Relaxed structures from a DFT study of MoO2Cl2 adsorbed on bare Pt(111)

They can include metastable forms and reference structures, such as a clean host or a free molecule. Learned potentials proposed many of the starting structures, and made any amorphous part.

A slab (Cl2MoO2Pt64), relaxed in r2SCAN+rVV10 with the first 32 atoms held:
69
Lattice="11.1024 0 0 -5.5512 9.615 0 0 0 28" pbc="T T F"
Pt 0 1.603 5
Pt 2.776 1.603 5
Pt 5.551 1.603 5
Pt 8.327 1.603 5
Pt -1.388 4.006 5
Pt 1.388 4.006 5
Pt 4.163 4.006 5
Pt 6.939 4.006 5
Pt -2.776 6.41 5
Pt 0 6.41 5
Pt 2.776 6.41 5
Pt 5.551 6.41 5
Pt -4.163 8.814 5
Pt -1.388 8.814 5
Pt 1.388 8.814 5
Pt 4.163 8.814 5
Pt 1.388 0.801 7.266
Pt 4.163 0.801 7.266
Pt 6.939 0.801 7.266
Pt 9.715 0.801 7.266
Pt 0 3.205 7.266
Pt 2.776 3.205 7.266
Pt 5.551 3.205 7.266
Pt 8.327 3.205 7.266
Pt -1.388 5.609 7.266
Pt 1.388 5.609 7.266
Pt 4.163 5.609 7.266
Pt 6.939 5.609 7.266
Pt -2.776 8.012 7.266
Pt 0 8.012 7.266
Pt 2.776 8.012 7.266
Pt 5.551 8.012 7.266
Pt 1.392 2.387 9.483
Pt 4.167 2.38 9.496
Pt 6.941 2.387 9.5
Pt 9.721 2.387 9.495
Pt 0.005 4.822 9.549
Pt 2.786 4.806 9.511
Pt 5.556 4.792 9.499
Pt 8.331 4.793 9.504
Pt -1.372 7.196 9.519
Pt 6.941 7.201 9.494
Pt -2.771 9.598 9.488
Pt 0.025 9.59 9.52
Pt 2.77 9.589 9.537
Pt 5.533 9.586 9.529
Pt 1.405 7.193 9.567
Pt 4.156 7.204 9.565
Pt 0.027 1.582 11.778
Pt 2.786 1.565 11.793
Pt 5.55 1.581 11.799
Pt 8.33 1.606 11.777
Pt -1.399 3.943 11.794
Pt 1.404 3.914 11.774
Pt 4.203 3.929 11.777
Pt 6.953 3.964 11.797
Pt 5.607 6.35 11.782
Pt -2.788 6.373 11.778
Pt -4.127 8.778 11.784
Pt -1.406 8.813 11.768
Pt -0.033 6.307 11.854
Pt 2.842 6.303 11.872
Pt 1.368 8.843 11.875
Pt 4.204 8.81 11.865
O 0 6.762 13.897
Mo 1.443 7.77 14.101
Cl 3.9 8.962 14.177
Cl 2.874 5.902 14.376
O 1.112 8.79 15.387

A slab (Cl2MoO2Pt64), relaxed in r2SCAN+rVV10 with the first 32 atoms held:
69
Lattice="11.1024 0 0 -5.5512 9.615 0 0 0 28" pbc="T T F"
Pt 0 1.603 5
Pt 2.776 1.603 5
Pt 5.551 1.603 5
Pt 8.327 1.603 5
Pt -1.388 4.006 5
Pt 1.388 4.006 5
Pt 4.163 4.006 5
Pt 6.939 4.006 5
Pt -2.776 6.41 5
Pt 0 6.41 5
Pt 2.776 6.41 5
Pt 5.551 6.41 5
Pt -4.163 8.814 5
Pt -1.388 8.814 5
Pt 1.388 8.814 5
Pt 4.163 8.814 5
Pt 1.388 0.801 7.266
Pt 4.163 0.801 7.266
Pt 6.939 0.801 7.266
Pt 9.715 0.801 7.266
Pt 0 3.205 7.266
Pt 2.776 3.205 7.266
Pt 5.551 3.205 7.266
Pt 8.327 3.205 7.266
Pt -1.388 5.609 7.266
Pt 1.388 5.609 7.266
Pt 4.163 5.609 7.266
Pt 6.939 5.609 7.266
Pt -2.776 8.012 7.266
Pt 0 8.012 7.266
Pt 2.776 8.012 7.266
Pt 5.551 8.012 7.266
Pt 1.369 2.414 9.537
Pt 4.146 2.406 9.533
Pt 6.931 2.383 9.498
Pt 9.709 2.381 9.501
Pt 5.535 4.789 9.51
Pt 8.321 4.793 9.489
Pt -1.377 7.181 9.511
Pt 1.395 7.175 9.543
Pt 4.128 7.178 9.534
Pt 6.924 7.194 9.489
Pt -2.791 9.596 9.482
Pt -0.008 9.59 9.493
Pt 2.772 9.593 9.499
Pt 5.54 9.587 9.498
Pt 0.004 4.8 9.565
Pt 2.765 4.79 9.585
Pt -0.056 1.498 11.798
Pt 2.753 1.495 11.78
Pt 5.545 1.538 11.776
Pt 8.299 1.551 11.797
Pt -1.458 3.931 11.777
Pt 4.177 3.939 11.844
Pt 6.943 3.958 11.768
Pt -2.823 6.367 11.773
Pt -0.059 6.392 11.842
Pt 5.554 6.403 11.774
Pt -4.186 8.763 11.8
Pt -1.428 8.792 11.766
Pt 1.38 8.807 11.772
Pt 4.158 8.789 11.811
Pt 1.301 3.829 11.876
Pt 2.797 6.447 11.943
O 1.337 3.917 13.979
Cl 4.358 4.203 14.204
Mo 2.239 5.431 14.161
Cl 0.098 6.672 14.189
O 2.56 6.052 15.695

A slab (Cl2MoO2Pt64), relaxed in r2SCAN+rVV10 with the first 32 atoms held:
69
Lattice="11.1024 0 0 -5.5512 9.615 0 0 0 28" pbc="T T F"
Pt 0 1.603 5
Pt 2.776 1.603 5
Pt 5.551 1.603 5
Pt 8.327 1.603 5
Pt -1.388 4.006 5
Pt 1.388 4.006 5
Pt 4.163 4.006 5
Pt 6.939 4.006 5
Pt -2.776 6.41 5
Pt 0 6.41 5
Pt 2.776 6.41 5
Pt 5.551 6.41 5
Pt -4.163 8.814 5
Pt -1.388 8.814 5
Pt 1.388 8.814 5
Pt 4.163 8.814 5
Pt 1.388 0.801 7.266
Pt 4.163 0.801 7.266
Pt 6.939 0.801 7.266
Pt 9.715 0.801 7.266
Pt 0 3.205 7.266
Pt 2.776 3.205 7.266
Pt 5.551 3.205 7.266
Pt 8.327 3.205 7.266
Pt -1.388 5.609 7.266
Pt 1.388 5.609 7.266
Pt 4.163 5.609 7.266
Pt 6.939 5.609 7.266
Pt -2.776 8.012 7.266
Pt 0 8.012 7.266
Pt 2.776 8.012 7.266
Pt 5.551 8.012 7.266
Pt -1.366 2.427 9.532
Pt 1.401 2.394 9.494
Pt 4.183 2.398 9.501
Pt 6.963 2.396 9.498
Pt -2.75 4.81 9.529
Pt 0.006 4.805 9.546
Pt 2.797 4.806 9.499
Pt 5.57 4.805 9.498
Pt -4.119 7.191 9.528
Pt 1.384 7.183 9.536
Pt 4.191 7.209 9.498
Pt -5.532 9.605 9.492
Pt -2.753 9.604 9.517
Pt 0.007 9.593 9.54
Pt 2.799 9.605 9.485
Pt -1.367 7.203 9.565
Pt 8.355 1.548 11.788
Pt 0.06 1.553 11.793
Pt 2.811 1.613 11.777
Pt 5.604 1.613 11.783
Pt -1.352 3.884 11.841
Pt 1.474 3.969 11.767
Pt 4.216 3.993 11.796
Pt 6.948 3.98 11.774
Pt 2.886 6.395 11.794
Pt 5.578 6.398 11.802
Pt -4.162 8.811 11.779
Pt 1.487 8.834 11.784
Pt 4.215 8.797 11.804
Pt -2.82 6.42 11.867
Pt 0.181 6.436 11.854
Pt -1.348 8.851 11.851
O -1.584 4.074 13.955
Mo -1.618 5.821 13.971
O 0.076 6.263 13.969
Cl -1.629 8.786 14.144
Cl -2.837 6.181 15.838

A slab (Cl2MoO2Pt64), relaxed in rev-vdW-DF2 with the first 32 atoms held:
69
Lattice="11.1835 0 0 -5.5917 9.6852 0 0 0 28.2044" pbc="T T F"
Pt 0 1.615 5.037
Pt 2.796 1.615 5.037
Pt 5.591 1.615 5.037
Pt 8.388 1.615 5.037
Pt -1.398 4.035 5.037
Pt 1.398 4.035 5.037
Pt 4.193 4.035 5.037
Pt 6.99 4.035 5.037
Pt -2.796 6.457 5.037
Pt 0 6.457 5.037
Pt 2.796 6.457 5.037
Pt 5.592 6.457 5.037
Pt -4.193 8.878 5.037
Pt -1.398 8.878 5.037
Pt 1.398 8.878 5.037
Pt 4.193 8.878 5.037
Pt 1.398 0.807 7.319
Pt 4.193 0.807 7.319
Pt 6.99 0.807 7.319
Pt 9.786 0.807 7.319
Pt 0 3.228 7.319
Pt 2.796 3.228 7.319
Pt 5.592 3.228 7.319
Pt 8.388 3.228 7.319
Pt -1.398 5.65 7.319
Pt 1.398 5.65 7.319
Pt 4.193 5.65 7.319
Pt 6.99 5.65 7.319
Pt -2.796 8.07 7.319
Pt 0 8.07 7.319
Pt 2.796 8.07 7.319
Pt 5.592 8.07 7.319
Pt 0.002 0.012 9.556
Pt 2.813 0.006 9.579
Pt -1.395 2.431 9.561
Pt 1.392 2.436 9.565
Pt 4.195 2.431 9.566
Pt 6.998 2.428 9.564
Pt 2.794 4.85 9.566
Pt -2.787 4.862 9.589
Pt 0.001 4.876 9.593
Pt 5.595 4.852 9.571
Pt -4.168 7.265 9.61
Pt -1.392 7.285 9.639
Pt 1.389 7.274 9.606
Pt 4.197 7.276 9.568
Pt 0.002 9.682 9.617
Pt 2.773 9.681 9.607
Pt 0.011 1.637 11.878
Pt 2.785 1.673 11.855
Pt 5.602 1.679 11.853
Pt 8.418 1.661 11.876
Pt -1.375 4.014 11.86
Pt 1.411 4.042 11.878
Pt 6.986 4.039 11.859
Pt 4.2 4.059 11.874
Pt 2.837 6.449 11.855
Pt -2.822 6.454 11.941
Pt 5.579 6.471 11.87
Pt -4.219 8.925 11.856
Pt 1.487 8.938 11.931
Pt 4.244 8.902 11.87
Pt 0.033 6.413 11.968
Pt -1.436 8.957 11.954
O 1.404 8.515 13.995
Mo -0.057 7.522 14.212
Cl -2.498 6.31 14.266
Cl -1.487 9.386 14.494
O 0.262 6.503 15.52

A slab (Cl2MoO2Pt64), relaxed in vdW-DF2 with the first 32 atoms held:
69
Lattice="11.6431 0 0 -5.8215 10.0832 0 0 0 29.3636" pbc="T T F"
Pt 0 1.681 5.243
Pt 2.911 1.681 5.243
Pt 5.821 1.681 5.243
Pt 8.732 1.681 5.243
Pt -1.456 4.201 5.243
Pt 1.456 4.201 5.243
Pt 4.366 4.201 5.243
Pt 7.277 4.201 5.243
Pt -2.911 6.722 5.243
Pt 0 6.722 5.243
Pt 2.911 6.722 5.243
Pt 5.821 6.722 5.243
Pt -4.366 9.243 5.243
Pt -1.456 9.243 5.243
Pt 1.456 9.243 5.243
Pt 4.366 9.243 5.243
Pt 1.456 0.84 7.62
Pt 4.366 0.84 7.62
Pt 7.277 0.84 7.62
Pt 10.188 0.84 7.62
Pt 0 3.361 7.62
Pt 2.911 3.361 7.62
Pt 5.821 3.361 7.62
Pt 8.732 3.361 7.62
Pt -1.456 5.882 7.62
Pt 1.456 5.882 7.62
Pt 4.366 5.882 7.62
Pt 7.277 5.882 7.62
Pt -2.911 8.402 7.62
Pt 0 8.402 7.62
Pt 2.911 8.402 7.62
Pt 5.821 8.402 7.62
Pt 0.004 0.02 9.944
Pt 2.923 0.022 9.945
Pt -1.443 2.544 9.948
Pt 5.838 0.006 9.994
Pt 4.375 2.537 9.955
Pt 7.297 2.533 9.957
Pt 1.457 2.553 9.964
Pt -2.891 5.072 9.994
Pt 0.013 5.099 10.004
Pt 2.914 5.06 9.955
Pt 5.832 5.06 9.96
Pt -4.322 7.567 10.019
Pt -1.443 7.578 10.014
Pt 1.441 7.58 10.008
Pt 4.375 7.585 9.957
Pt 2.886 10.077 10.023
Pt 7.283 4.212 12.345
Pt 2.96 6.726 12.339
Pt 0.05 1.736 12.378
Pt 2.942 1.737 12.364
Pt 5.836 1.754 12.351
Pt 8.801 1.767 12.376
Pt -1.395 4.196 12.356
Pt 1.484 4.248 12.383
Pt 4.379 4.237 12.368
Pt 5.814 6.754 12.357
Pt -4.35 9.337 12.353
Pt -1.462 9.326 12.355
Pt 4.473 9.294 12.372
Pt 1.613 9.35 12.437
Pt -2.934 6.748 12.456
Pt 0.012 6.759 12.535
O 1.424 8.855 14.552
Cl -2.599 6.654 14.853
Mo -0.062 7.91 14.897
Cl -1.387 9.644 15.753
O 0.357 6.77 16.096
